Relaxed structures from a DFT study of an O vacancy holding one H in amorphous InGaZnO4

They can include metastable forms and reference structures, such as a clean host or a free molecule. Learned potentials proposed many of the starting structures, and made any amorphous part.

A periodic cell (Ga24HIn24O95Zn24, charge +1), relaxed in HSE06:
168
Lattice="12.8387 0 0 0 12.8387 0 0 0 12.8387" pbc="T T T"
O 2.436 5.995 0.09
In 12.492 12.591 0.16
O 9.804 6.445 0.288
O 6.576 3.641 0.431
In 6.485 12.419 0.435
O 12.771 9.339 0.542
O 7.267 10.213 0.523
Zn 11.24 2.734 0.558
In 8.754 8.38 0.637
In 0.875 7.498 0.786
Zn 9.113 11.548 0.842
In 1.493 2.373 0.882
Ga 5.086 2.733 0.94
O 2.778 8.424 0.934
O 4.977 6.13 1.025
O 5.249 0.987 1.314
Zn 10.976 9.718 1.376
O 10.943 11.769 1.432
Zn 8.324 3.547 1.452
O 4.772 11.177 1.542
O 12.428 1.492 1.565
Ga 3.395 5.239 1.592
O 1.07 11.833 1.674
Zn 10.747 5.791 1.806
O 10.412 3.903 2.104
O 1.883 4.055 2.126
O 7.788 12.256 2.127
O 12.628 6.438 2.242
Zn 0.649 10.081 2.277
O 7.544 8.179 2.42
In 6.298 9.998 2.434
Zn 4.069 12.725 2.414
O 2.503 1.325 2.471
O 4.533 3.725 2.474
Zn 6.085 6.762 2.576
Ga 3.204 8.208 2.75
O 7.682 5.177 2.791
Zn 11.508 0.23 2.87
O 7.492 2.37 2.891
O 2.834 6.374 3.024
O 4.959 8.482 3.107
Ga 1.499 12.762 3.194
Ga 8.199 0.753 3.294
O 11.73 9.49 3.322
O 1.91 9.267 3.44
O 10.058 6.74 3.453
O 10.056 1.31 3.629
In 2.977 2.926 3.69
Ga 10.658 3.073 3.709
In 6.278 3.872 3.679
In 0.773 5.205 3.653
Zn 11.874 7.622 3.685
Zn 8.879 8.329 3.732
O 3.059 12.139 4.085
O 0.048 0.04 4.229
Ga 8.848 5.55 4.169
O 5.425 5.8 4.25
O 12.354 3.548 4.274
O 6.266 10.483 4.44
O 9.445 3.924 4.876
O 2.332 4.485 4.885
Ga 3.63 5.877 4.876
O 8.17 12.722 4.889
O 4.324 2.098 4.993
O 12.729 6.588 5.03
Zn 2.292 10.354 4.952
Zn 5.103 8.991 5.106
O 9.306 9.294 5.215
In 11.24 10.022 5.343
O 3.48 7.614 5.392
Zn 4.101 0.217 5.516
Zn 9.781 0.594 5.718
O 6.676 3.821 5.733
O 8.24 6.364 5.709
Ga 7.033 11.546 5.683
O 0.631 10.491 6.008
O 10.852 11.902 5.989
O 3.766 10.083 6.22
In 12.549 3.125 6.286
Ga 8.361 3.323 6.285
In 6.222 6.157 6.351
In 12.779 12.478 6.36
O 5.822 12.777 6.435
O 6.239 8.249 6.537
O 10.817 2.09 6.577
O 4.312 5.241 6.602
Zn 8.145 8.758 6.637
O 0.804 1.462 6.708
In 4.731 3.232 6.677
Ga 12.484 6.926 6.777
O 8.376 1.594 7.02
O 11.683 8.754 7.006
O 2.968 12.77 7.131
In 3.12 8.141 7.301
O 7.539 10.643 7.271
O 0.345 4.715 7.365
Zn 9.264 6.057 7.398
Ga 6.754 0.94 7.678
O 1.096 7.667 7.656
Ga 3.405 11.123 7.695
O 8.716 4.238 7.841
O 3.034 2.858 7.853
O 11.148 6.209 7.85
Ga 0.362 9.771 7.883
Ga 2.11 1.299 7.979
O 5.964 2.517 8.152
O 8.821 7.769 8.264
Zn 5.989 9.624 8.256
O 12.568 11.507 8.294
In 2.117 4.596 8.435
O 2.206 9.896 8.429
In 9.99 2.132 8.488
O 6.273 5.924 8.56
Zn 10.66 8.581 8.724
O 2.991 6.375 8.81
O 4.575 8.381 8.829
Ga 11.835 4.945 9.032
O 4.658 11.04 8.996
O 7.064 0.041 9.242
O 11.818 3.072 9.185
In 8.352 11.284 9.179
In 6.991 3.963 9.31
Ga 4.738 6.597 9.342
O 10.075 0.204 9.478
O 10.114 10.341 9.504
O 1.328 0.794 9.552
Ga 1.139 7.506 9.587
O 12.689 8.885 9.63
O 0.575 5.725 9.748
Ga 11.399 11.681 9.692
O 8.665 2.69 10.035
O 7.167 9.616 9.969
In 7.941 7.454 10.117
Zn 3.509 9.67 10.142
Zn 5.342 12.527 10.088
O 2.137 3.573 10.39
O 10.682 5.241 10.505
O 3.931 0.994 10.6
O 5.298 3.833 10.627
In 0.113 2.113 10.706
O 10.075 7.986 10.741
O 7.708 5.396 10.83
Ga 2.365 0.037 10.934
Ga 3.806 2.837 10.938
H 10.201 8.927 10.944
O 2.125 8.21 11.011
O 4.665 6.503 11.152
Zn 9.236 4.222 11.284
O 12.318 11.417 11.272
In 9.34 1.215 11.374
Zn 0.618 9.834 11.366
O 2.5 11.101 11.366
In 1.16 5.026 11.649
Ga 10.92 6.6 11.694
Ga 6.394 9.653 11.726
O 5.578 11.487 11.688
O 11.386 1.229 11.797
O 4.59 9.113 11.842
O 7.288 7.919 12.029
In 6.01 5.288 12.149
O 12.659 6.608 12.128
O 1.347 0.912 12.2
Ga 3.573 7.556 12.244
O 8.33 12.54 12.199
O 0.112 3.451 12.422
O 9.387 2.931 12.718
O 3.522 3.043 12.804
Zn 3.855 10.719 12.751

A periodic cell (Ga24HIn24O95Zn24, charge +1), relaxed in r2SCAN:
168
Lattice="12.8387 0 0 0 12.8387 0 0 0 12.8387" pbc="T T T"
O 12.461 9.368 0.043
In 12.454 12.63 0.079
O 2.344 6.141 0.162
Zn 3.784 10.431 0.236
O 7.645 10.038 0.379
In 6.546 12.42 0.42
O 6.63 3.71 0.455
O 9.786 6.342 0.481
In 8.527 8.031 0.521
Zn 11.257 2.813 0.579
Zn 9.189 11.479 0.845
In 1.514 2.381 0.857
Ga 5.13 2.775 0.933
In 0.669 7.601 0.865
O 2.817 8.627 0.906
O 4.925 6.124 1.071
O 5.293 0.997 1.252
Zn 8.345 3.47 1.426
O 10.964 11.765 1.443
O 12.416 1.509 1.509
Ga 3.338 5.251 1.599
O 5.019 11.124 1.563
O 0.907 11.582 1.553
O 12.66 5.966 1.907
Zn 12.277 10.231 1.904
Zn 10.783 5.748 2.033
O 10.255 3.83 2.107
O 1.94 4.012 2.103
O 7.792 12.108 2.17
H 0.312 8.581 2.329
O 2.512 1.194 2.369
Zn 4.229 12.707 2.41
O 4.568 3.668 2.504
O 8.012 8.381 2.5
In 6.617 10.006 2.549
Zn 5.98 6.65 2.695
Ga 3.285 8.239 2.7
Zn 11.542 0.331 2.864
O 7.485 2.291 2.88
O 7.508 5.328 2.869
O 2.842 6.425 3.03
Ga 1.56 12.514 2.99
O 5.115 8.417 3.06
Ga 8.204 0.671 3.326
In 2.955 2.833 3.639
In 0.699 5.266 3.592
Zn 9.669 8.44 3.593
O 2.119 9.287 3.598
O 11.445 9.535 3.626
O 10.046 1.301 3.675
In 6.282 3.808 3.731
O 10.167 6.594 3.658
Ga 10.53 3.13 3.772
O 3.167 12.1 3.992
O 0.169 12.834 4.102
Ga 8.713 5.712 4.225
Zn 0.36 8.656 4.188
O 12.233 3.647 4.283
O 5.307 5.701 4.379
O 6.126 10.532 4.498
O 9.212 3.968 4.799
O 2.252 4.419 4.798
Ga 3.501 5.823 4.928
O 8.219 12.621 4.921
O 4.313 2.019 4.967
O 0.233 6.876 4.956
Zn 2.606 10.433 4.986
Zn 5.116 8.915 5.111
O 8.967 9.384 5.143
Zn 4.164 0.147 5.497
O 3.533 7.556 5.517
In 10.787 10.199 5.525
Zn 9.766 0.715 5.75
Ga 7.053 11.467 5.743
O 6.607 3.786 5.815
O 8.134 6.385 5.854
O 0.808 10.366 5.87
O 10.926 12.121 6.08
In 0.134 12.387 6.172
In 12.556 3.204 6.285
Ga 8.343 3.339 6.304
In 6.067 6.08 6.426
O 3.905 10.067 6.372
O 10.686 2.381 6.495
O 5.836 12.739 6.489
O 6.159 8.193 6.614
Zn 8.068 8.521 6.553
In 4.702 3.11 6.695
O 4.11 5.098 6.712
Ga 12.733 6.614 6.71
O 0.663 1.465 6.768
O 8.359 1.592 7.021
O 11.595 8.939 6.96
O 2.825 12.7 7.001
O 0.617 4.855 7.097
O 7.542 10.579 7.341
Zn 9.305 6.026 7.408
In 3.106 8.168 7.405
Ga 6.775 0.907 7.727
O 11.226 6.076 7.696
O 0.984 7.77 7.72
Ga 0.373 9.724 7.671
Ga 3.368 11.146 7.768
O 3.008 2.76 7.887
O 8.699 4.24 7.878
Ga 2.04 1.239 7.951
O 5.931 2.451 8.223
Zn 5.993 9.605 8.236
O 12.692 11.486 8.157
O 8.927 7.74 8.328
In 2.268 4.636 8.357
In 10.005 2.245 8.459
O 2.159 9.91 8.485
O 6.196 5.894 8.591
Zn 10.65 8.625 8.614
O 2.975 6.475 8.825
O 4.612 8.438 8.943
O 11.877 3.194 9.126
O 4.631 11.117 9.064
Ga 11.754 5.054 9.157
In 8.356 11.222 9.236
O 7.134 0.035 9.306
In 6.97 3.955 9.329
O 10.156 0.282 9.356
Ga 4.719 6.639 9.418
O 10.208 10.406 9.542
Ga 11.499 11.82 9.483
O 1.379 0.729 9.58
O 0.579 5.713 9.696
Ga 0.951 7.565 9.692
O 12.335 8.717 9.711
O 8.681 2.701 10.032
O 7.227 9.525 10.005
In 8.053 7.45 10.197
Zn 3.589 9.72 10.197
Zn 5.402 12.553 10.152
O 2.158 3.614 10.387
O 10.545 5.419 10.509
O 4.013 1.022 10.672
In 0.204 2.18 10.653
O 5.34 3.855 10.679
O 7.731 5.386 10.826
Ga 2.466 0.065 10.996
Ga 3.833 2.886 10.952
O 2.075 8.329 10.988
O 12.303 11.384 11.134
O 4.464 6.399 11.194
In 9.398 1.201 11.314
Zn 9.215 4.219 11.308
Zn 11.271 9.55 11.253
O 9.805 8.194 11.433
O 2.625 11.141 11.52
Zn 1.003 10.03 11.636
O 11.455 1.231 11.674
In 1.155 5.097 11.678
Ga 6.415 9.627 11.724
O 5.752 11.431 11.673
Ga 10.844 6.667 11.838
O 4.605 9.102 11.858
O 12.638 6.715 12.011
O 6.964 7.66 12.028
O 1.367 0.914 12.197
In 6.028 5.41 12.181
Ga 3.494 7.578 12.255
O 8.427 12.557 12.25
O 0.107 3.478 12.389
O 9.439 2.899 12.671
O 3.549 3.095 12.81

A periodic cell (Ga24HIn24O95Zn24, charge +1), relaxed in HSE06:
168
Lattice="12.8387 0 0 0 12.8387 0 0 0 12.8387" pbc="T T T"
O 12.481 9.357 0.047
O 2.341 6.142 0.139
In 12.453 12.643 0.096
Zn 3.794 10.417 0.223
O 6.627 3.705 0.448
O 7.655 10.061 0.353
In 6.545 12.416 0.423
O 9.799 6.398 0.497
In 8.528 8.063 0.518
Zn 11.269 2.82 0.577
In 1.524 2.377 0.855
Ga 5.136 2.764 0.938
In 0.675 7.577 0.853
O 2.839 8.616 0.896
Zn 9.182 11.515 0.859
O 4.927 6.083 1.058
O 5.299 0.987 1.251
Zn 8.351 3.439 1.402
O 10.968 11.776 1.446
O 12.43 1.521 1.514
Ga 3.325 5.261 1.583
O 5.025 11.116 1.558
O 0.9 11.611 1.574
O 12.66 5.971 1.933
Zn 12.288 10.244 1.894
Zn 10.774 5.751 2.043
O 10.256 3.827 2.111
O 1.961 4.008 2.087
O 7.777 12.106 2.183
H 0.371 8.571 2.293
O 2.514 1.207 2.375
Zn 4.226 12.697 2.404
O 4.594 3.64 2.516
O 8.048 8.453 2.48
In 6.615 10.013 2.55
Zn 5.944 6.628 2.695
Ga 3.289 8.235 2.693
Zn 11.549 0.345 2.87
O 7.494 2.292 2.874
O 7.505 5.347 2.894
O 2.855 6.423 3.016
O 5.118 8.415 3.05
Ga 1.552 12.548 3.007
Ga 8.201 0.671 3.328
In 2.979 2.838 3.629
In 0.693 5.228 3.588
Zn 9.674 8.44 3.598
O 2.117 9.244 3.62
O 11.482 9.51 3.616
O 10.04 1.304 3.676
In 6.302 3.815 3.719
O 10.153 6.59 3.669
Ga 10.518 3.129 3.774
O 3.157 12.103 3.987
O 0.171 0.033 4.12
Zn 0.356 8.547 4.113
Ga 8.713 5.706 4.246
O 12.222 3.637 4.292
O 5.301 5.691 4.378
O 6.143 10.513 4.498
O 9.214 3.961 4.816
O 2.253 4.414 4.769
Ga 3.5 5.813 4.922
O 8.202 12.635 4.923
O 4.272 2.016 4.996
O 0.232 6.82 4.968
Zn 2.561 10.441 4.979
Zn 5.105 8.911 5.113
O 9.026 9.367 5.17
Zn 4.143 0.15 5.515
O 3.535 7.536 5.53
In 10.843 10.184 5.507
Ga 7.043 11.473 5.736
Zn 9.764 0.709 5.752
O 6.598 3.767 5.79
O 8.125 6.367 5.871
O 0.809 10.443 5.909
O 10.925 12.107 6.043
In 0.108 12.423 6.191
In 12.56 3.188 6.277
Ga 8.32 3.342 6.309
In 6.052 6.076 6.415
O 3.877 10.053 6.361
O 10.713 2.359 6.522
Zn 8.071 8.512 6.542
O 5.841 12.744 6.481
O 6.164 8.178 6.602
In 4.699 3.112 6.694
O 4.112 5.084 6.687
Ga 12.758 6.573 6.726
O 0.688 1.474 6.776
O 8.368 1.599 7.019
O 11.612 8.976 6.982
O 2.852 12.707 7.045
O 0.626 4.817 7.11
O 7.524 10.565 7.322
Zn 9.308 6.024 7.424
In 3.085 8.152 7.399
Ga 6.783 0.909 7.714
O 11.238 6.051 7.691
O 0.977 7.763 7.723
Ga 0.372 9.766 7.677
Ga 3.36 11.126 7.761
O 3.026 2.762 7.911
O 8.691 4.234 7.877
Ga 2.054 1.245 7.97
O 5.948 2.457 8.2
Zn 5.973 9.578 8.215
O 12.672 11.517 8.182
In 2.263 4.616 8.374
O 8.936 7.735 8.352
In 10 2.261 8.462
O 2.147 9.902 8.481
O 6.161 5.854 8.562
Zn 10.648 8.658 8.617
O 2.973 6.446 8.808
O 4.588 8.413 8.917
O 4.625 11.094 9.052
O 11.853 3.207 9.177
Ga 11.745 5.061 9.176
In 8.319 11.188 9.202
O 7.131 0.011 9.277
In 6.957 3.956 9.322
O 10.18 0.333 9.383
Ga 4.71 6.621 9.401
O 10.179 10.439 9.537
Ga 11.478 11.839 9.503
O 1.375 0.759 9.597
O 0.569 5.724 9.704
Ga 0.937 7.574 9.682
O 12.33 8.727 9.728
O 8.668 2.707 10.027
O 7.215 9.513 9.991
Zn 5.395 12.533 10.14
In 8.074 7.465 10.218
Zn 3.589 9.711 10.184
O 2.167 3.626 10.394
O 10.53 5.454 10.511
O 4.005 1.017 10.664
In 0.186 2.176 10.669
O 5.338 3.844 10.676
O 7.707 5.404 10.811
Ga 2.458 0.073 11.003
Ga 3.833 2.877 10.954
O 2.075 8.321 10.974
O 4.484 6.412 11.184
O 12.275 11.393 11.157
In 9.407 1.226 11.314
Zn 9.201 4.236 11.277
Zn 11.276 9.563 11.266
O 9.811 8.213 11.437
O 2.619 11.148 11.516
Zn 1.003 10.034 11.63
O 11.455 1.239 11.705
In 1.154 5.095 11.666
Ga 6.422 9.632 11.717
O 5.771 11.436 11.67
Ga 10.842 6.686 11.847
O 4.61 9.103 11.836
O 12.633 6.693 12.025
O 6.984 7.681 12.03
O 1.363 0.912 12.207
In 6.015 5.386 12.166
Ga 3.49 7.583 12.228
O 8.421 12.647 12.31
O 0.131 3.477 12.386
O 9.459 2.932 12.65
O 3.56 3.073 12.81
